Relaxed structures: P63/mmc Tm(10-10) on F-43m ZnS(100)

3 cells of Tm(10-10) on 4 of ZnS(100), with [0001] along [001]; the film is strained by +0.9% and −2.2% in the plane and +0.4% along its normal. The learned potential PET-MAD placed the film on the substrate, for up to three pairs of terminations. DFT then relaxed up to 6 Å on each side of the interface, with the rest of the substrate held and the rest of the film rigid, and the same atoms of each slab alone.

The interface (S28Tm24Zn28), relaxed in r2SCAN+rVV10:
80
Lattice="3.7975 3.7975 0 -7.595 7.595 0 0 0 44.8" pbc="T T F"
S -0.005 1.899 7.078
S -3.802 5.696 7.078
Zn -0.004 0.452 8.688
Zn -0.002 3.349 8.686
Zn -3.801 4.25 8.688
Zn -3.8 7.146 8.686
S -1.902 3.8 9.949
S -5.699 7.598 9.949
S 1.893 3.801 9.951
S -1.905 7.598 9.951
Zn -1.876 5.699 11.303
Zn 1.87 5.699 11.305
Zn -5.673 9.497 11.303
Zn -1.927 9.497 11.305
S -0.003 1.899 12.631
S -3.8 5.696 12.631
S -0.003 5.697 12.66
S -3.8 9.494 12.66
Zn 0 0 13.986
Zn -3.798 3.798 13.986
Zn 0 3.798 13.986
Zn -3.798 7.595 13.986
S -1.899 3.797 15.329
S 1.899 3.797 15.329
S -5.696 7.595 15.329
S -1.899 7.595 15.329
Zn -1.899 1.899 16.672
Zn 1.899 1.899 16.672
Zn -5.696 5.696 16.672
Zn -1.899 5.696 16.672
S 0 1.899 18.014
S -3.798 5.696 18.014
S 0 5.696 18.014
S -3.798 9.494 18.014
Zn 0 0 19.357
Zn -3.798 3.798 19.357
Zn 0 3.798 19.357
Zn -3.798 7.595 19.357
S -1.874 3.704 20.703
S -1.887 7.571 20.69
S -5.718 7.696 20.684
S 1.895 3.812 20.755
Zn -2.026 9.566 21.906
Zn -1.685 5.591 21.996
Zn 1.906 1.945 22.149
Zn 1.866 5.675 22.193
S -3.777 5.739 22.98
S 0.002 1.869 23.494
S -3.749 9.453 23.474
S 0 5.649 23.614
Zn -0.618 7.863 24.298
Zn -3.03 7.267 24.455
Zn -3.776 11.356 24.907
Zn -0.465 2.483 25.712
S -2.589 4.284 26.016
S -5.091 7.154 25.954
Tm -0.651 6.108 26.444
Tm -3.248 9.044 26.616
Tm 1.804 3.865 27.137
Tm -3.873 5.737 27.865
Tm -6.545 8.373 27.863
Tm -1.432 3.226 28.215
Tm -1.952 7.588 29.849
Tm -4.485 10.101 29.902
Tm 0.496 5.113 30.024
Tm -0.088 1.903 31.038
Tm -5.147 6.971 30.981
Tm -2.665 4.482 31.085
Tm 1.803 3.814 33.034
Tm -0.729 6.346 33.034
Tm -3.26 8.877 33.034
Tm -1.362 3.181 34.143
Tm -3.893 5.712 34.143
Tm -6.425 8.244 34.143
Tm 0.535 5.081 36.121
Tm -1.996 7.613 36.121
Tm -4.528 10.145 36.121
Tm -0.093 1.916 37.281
Tm -2.624 4.448 37.281
Tm -5.156 6.979 37.281

The strained slab of P63/mmc Tm(10-10) alone (Tm24), relaxed in r2SCAN+rVV10:
24
Lattice="3.7975 3.7975 0 -7.595 7.595 0 0 0 24" pbc="T T F"
Tm 1.855 3.834 7.005
Tm -0.676 6.366 7.005
Tm -3.208 8.898 7.005
Tm -1.309 3.201 8.115
Tm -3.841 5.733 8.115
Tm -6.373 8.265 8.115
Tm 0.589 5.1 9.932
Tm -1.943 7.632 9.932
Tm -4.474 10.164 9.932
Tm -0.044 1.936 11.037
Tm -2.575 4.467 11.037
Tm -5.107 6.999 11.037
Tm 1.852 3.838 13.091
Tm -0.68 6.37 13.091
Tm -3.212 8.902 13.091
Tm -1.313 3.205 14.201
Tm -3.845 5.737 14.201
Tm -6.377 8.268 14.201
Tm 0.584 5.105 16.178
Tm -1.948 7.637 16.178
Tm -4.479 10.169 16.178
Tm -0.044 1.94 17.339
Tm -2.576 4.472 17.339
Tm -5.107 7.004 17.339

The interface (S28Tm24Zn28), relaxed in r2SCAN+rVV10:
80
Lattice="3.7975 3.7975 0 -7.595 7.595 0 0 0 43.2" pbc="T T F"
Zn 1.893 1.901 6.795
Zn -1.904 5.698 6.795
S -0.215 1.901 6.995
S -4.012 5.699 6.995
S 0.205 5.699 6.991
S -3.593 9.496 6.991
Zn -0.002 0.001 8.382
Zn -3.799 3.799 8.382
Zn -0.002 3.801 8.382
Zn -3.8 7.598 8.382
S -1.901 3.815 9.734
S 1.896 3.783 9.732
S -5.698 7.613 9.734
S -1.901 7.58 9.732
Zn -1.898 1.899 11.072
Zn 1.899 1.901 11.094
Zn -5.696 5.696 11.072
Zn -1.898 5.698 11.094
S 0 1.899 12.416
S -3.798 5.696 12.416
S 0 5.696 12.416
S -3.798 9.494 12.416
Zn 0 0 13.758
Zn -3.798 3.798 13.758
Zn 0 3.798 13.758
Zn -3.798 7.595 13.758
S -1.899 3.797 15.101
S 1.899 3.797 15.101
S -5.696 7.595 15.101
S -1.899 7.595 15.101
Zn -1.899 1.899 16.444
Zn 1.899 1.899 16.444
Zn -5.696 5.696 16.444
Zn -1.899 5.696 16.444
S 0 1.899 17.786
S -3.798 5.696 17.786
S 0 5.696 17.786
S -3.798 9.494 17.786
Zn -0.007 3.797 19.123
Zn -7.539 7.596 19.142
Zn -3.791 7.594 19.135
Zn -0.057 7.595 19.144
S -1.93 3.846 20.432
S 1.92 3.75 20.417
S -5.644 7.572 20.536
S -1.943 7.608 20.551
Zn 1.892 5.692 21.66
Zn -5.609 9.506 21.847
Zn -1.979 5.68 21.875
Zn -1.901 9.495 21.936
S -0.021 1.859 22.981
S 0.027 5.687 23.026
S -3.823 5.479 23.393
S -3.783 9.733 23.362
Zn 0.034 3.751 24.36
Zn -3.783 7.621 24.47
Tm -0.626 0.806 25.337
Tm 0.498 6.985 25.294
Tm -5.754 5.777 25.562
Tm -2.607 6.375 26.813
Tm -5.117 8.991 26.761
Tm -0.087 3.885 27.077
Tm -7.058 7.097 28.603
Tm -0.666 8.256 28.626
Tm 1.82 5.773 28.763
Tm -3.87 7.68 29.747
Tm 1.226 2.582 29.855
Tm -1.375 5.162 29.885
Tm -0.707 0.712 31.812
Tm -3.239 3.243 31.812
Tm -5.771 5.775 31.812
Tm -0.075 3.876 32.922
Tm -2.607 6.407 32.922
Tm -5.138 8.939 32.922
Tm -1.975 1.979 34.899
Tm -4.507 4.511 34.899
Tm -7.038 7.042 34.899
Tm 1.194 2.611 36.06
Tm -1.337 5.143 36.06
Tm -3.869 7.675 36.06
